Relaxed surfaces of Cu2HfGa (Fm-3m)

Miller indices refer to the conventional cell with roughly a = 6.1 Å. A slab's termination, or an adsorbate's site, needn't be the most stable one. Unless it was free, the lattice is the bulk crystal's, which may come from another functional.

A (110) slab (28 Cu, 14 Ga and 14 Hf atoms), relaxed in r2SCAN:
56
Lattice="7.5208 0 0 2.5069 7.0907 0 0 0 28.0264" pbc="T T F"
Cu 2.067 4.11 6.868
Cu 5.467 6.515 6.868
Cu 5.178 0.993 7.535
Ga 2.513 1.767 7.462
Cu 7.369 2.542 7.535
Ga 7.527 5.313 7.462
Hf 4.759 3.91 7.621
Hf 2.774 6.716 7.621
Hf 1.479 3.695 9.396
Hf 6.054 6.93 9.396
Cu 1.172 1.059 9.697
Ga 6.273 1.767 9.657
Cu 3.854 2.475 9.697
Cu 6.412 4.284 9.697
Cu 8.642 6.341 9.697
Ga 3.767 5.313 9.854
Cu 4.889 0.789 11.621
Cu 7.658 2.746 11.621
Hf 7.513 0.014 11.84
Ga 2.513 1.767 11.795
Hf 5.034 3.52 11.84
Cu 2.486 4.407 11.842
Ga 7.527 5.313 11.795
Cu 5.047 6.218 11.842
Ga 6.273 1.767 13.903
Cu 1.28 0.895 13.986
Cu 3.746 2.639 13.986
Hf 1.26 3.54 13.986
Cu 6.294 4.441 13.986
Cu 8.76 6.184 13.986
Hf 6.273 7.085 13.986
Ga 3.767 5.313 14.068
Cu 4.993 0.862 16.129
Cu 7.554 2.673 16.129
Hf 5.006 3.56 16.131
Hf 2.527 7.065 16.131
Ga 2.513 1.767 16.176
Ga 7.527 5.313 16.176
Cu 2.382 4.334 16.35
Cu 5.151 6.291 16.35
Ga 6.273 1.767 18.118
Cu 1.399 0.739 18.274
Cu 3.628 2.796 18.274
Cu 6.186 4.605 18.274
Ga 3.767 5.313 18.315
Cu 8.868 6.021 18.274
Hf 3.986 0.149 18.576
Hf 8.561 3.385 18.576
Hf 7.266 0.364 20.35
Hf 5.281 3.17 20.35
Cu 2.671 4.538 20.437
Cu 4.862 6.087 20.437
Ga 2.513 1.767 20.51
Ga 7.527 5.313 20.51
Cu 4.573 0.565 21.103
Cu 7.974 2.969 21.103

A (331) slab (32 Cu, 16 Ga and 16 Hf atoms), relaxed in r2SCAN:
64
Lattice="4.3421 0 0 0 18.927 0 0 0 26.2702" pbc="T T F"
Ga 0 2.688 7.776
Cu 2.171 1.326 7.982
Cu 0 10.763 8.021
Cu 0 7.822 8.152
Cu 2.171 12.136 8.18
Hf 2.171 9.412 8.448
Cu 2.171 17.243 8.375
Hf 0 18.81 8.414
Cu 0 5.134 8.567
Ga 2.171 6.493 8.796
Cu 2.171 14.571 8.932
Ga 0 15.95 9.017
Hf 2.171 3.596 9.431
Hf 0 12.948 9.553
Cu 0 1.946 10.191
Ga 2.171 0.425 10.434
Ga 0 9.981 10.383
Hf 0 6.959 10.699
Cu 2.171 8.429 10.822
Hf 2.171 16.389 10.94
Cu 0 17.961 10.893
Cu 2.171 5.559 11.302
Cu 0 14.878 11.545
Ga 0 4.037 11.642
Ga 2.171 13.487 11.788
Cu 2.171 2.469 11.92
Cu 0 12.07 12.034
Hf 2.171 10.579 12.223
Hf 0 1.034 12.603
Cu 0 8.886 12.762
Cu 2.171 18.304 12.921
Ga 2.171 7.494 13.115
Ga 0 16.912 13.156
Cu 0 6.102 13.349
Cu 2.171 15.52 13.508
Hf 2.171 4.445 13.668
Hf 0 13.827 14.047
Cu 2.171 12.336 14.236
Cu 0 3.01 14.351
Ga 0 10.919 14.482
Ga 2.171 1.442 14.628
Cu 2.171 9.528 14.725
Cu 0 18.846 14.968
Hf 0 8.017 15.33
Cu 2.171 6.445 15.377
Cu 0 15.977 15.449
Hf 2.171 17.447 15.572
Ga 0 5.053 15.836
Ga 2.171 14.425 15.887
Cu 2.171 3.533 16.08
Hf 2.171 11.458 16.718
Hf 0 1.883 16.839
Ga 2.171 8.456 17.253
Cu 0 9.835 17.338
Ga 0 17.912 17.474
Cu 2.171 0.345 17.704
Hf 0 14.994 17.822
Hf 2.171 5.596 17.856
Cu 0 7.163 17.895
Cu 0 12.27 18.09
Cu 2.171 16.583 18.119
Cu 2.171 13.643 18.25
Cu 0 4.153 18.289
Ga 2.171 2.791 18.495

A (111) slab (8 Cu, 4 Ga and 4 Hf atoms), relaxed in r2SCAN with the first 6 atoms held:
16
Lattice="4.3421 0 0 -2.1711 3.7604 0 0 0 28.295" pbc="T T F"
Ga 2.171 1.253 11.932
Cu 0 0 12.818
Hf 0 2.507 13.704
Cu 2.171 1.253 14.591
Ga 0 0 15.477
Cu 0 2.507 16.363
Cu 0 0 7.65
Cu 2.171 1.253 8.497
Ga 0 2.507 8.502
Hf 0 0 10.096
Cu 0 2.507 11.081
Hf 2.171 1.253 17.276
Cu 0 0 18.029
Ga 0 2.507 19.089
Cu 2.171 1.253 20.035
Hf 0 0 20.598

A (311) slab (28 Cu, 14 Ga and 14 Hf atoms), relaxed in r2SCAN:
56
Lattice="4.3421 0 0 0 14.4013 0 0 0 27.9605" pbc="T T F"
Hf 0 0.138 8.021
Cu 2.171 5.245 8.087
Cu 0 11.776 8.217
Ga 2.171 2.013 8.419
Ga 0 9.143 8.42
Cu 0 6.558 8.522
Cu 2.171 13.23 8.795
Cu 2.171 7.867 8.88
Hf 0 3.996 9.183
Hf 2.171 10.597 9.297
Cu 0 1.605 10.073
Ga 2.171 5.842 10.411
Ga 0 12.998 10.376
Cu 2.171 3.222 10.772
Cu 0 10.45 10.876
Hf 0 7.807 10.963
Hf 2.171 0.498 11.091
Cu 2.171 12.201 11.508
Cu 0 5.171 11.638
Ga 2.171 9.756 12.154
Ga 0 2.681 12.263
Cu 0 0.08 12.549
Cu 2.171 7.229 12.544
Hf 2.171 4.595 13.088
Hf 0 11.854 13.071
Cu 0 9.104 13.39
Cu 2.171 1.918 13.462
Ga 0 6.546 13.98
Ga 2.171 13.747 13.98
Cu 2.171 11.174 14.498
Cu 0 3.988 14.571
Hf 0 1.238 14.889
Hf 2.171 8.497 14.873
Cu 2.171 5.863 15.416
Cu 0 13.012 15.411
Ga 0 10.411 15.697
Ga 2.171 3.336 15.806
Cu 0 7.921 16.323
Cu 2.171 0.891 16.453
Hf 2.171 12.594 16.87
Hf 0 5.285 16.998
Cu 0 2.642 17.085
Cu 2.171 9.87 17.189
Ga 2.171 7.25 17.55
Ga 0 0.094 17.585
Cu 0 11.487 17.887
Hf 2.171 2.495 18.663
Hf 0 9.096 18.778
Cu 2.171 5.225 19.081
Cu 2.171 14.264 19.165
Cu 0 6.534 19.438
Ga 0 3.949 19.541
Ga 2.171 11.079 19.542
Cu 0 1.316 19.743
Cu 2.171 7.847 19.873
Hf 0 12.954 19.939
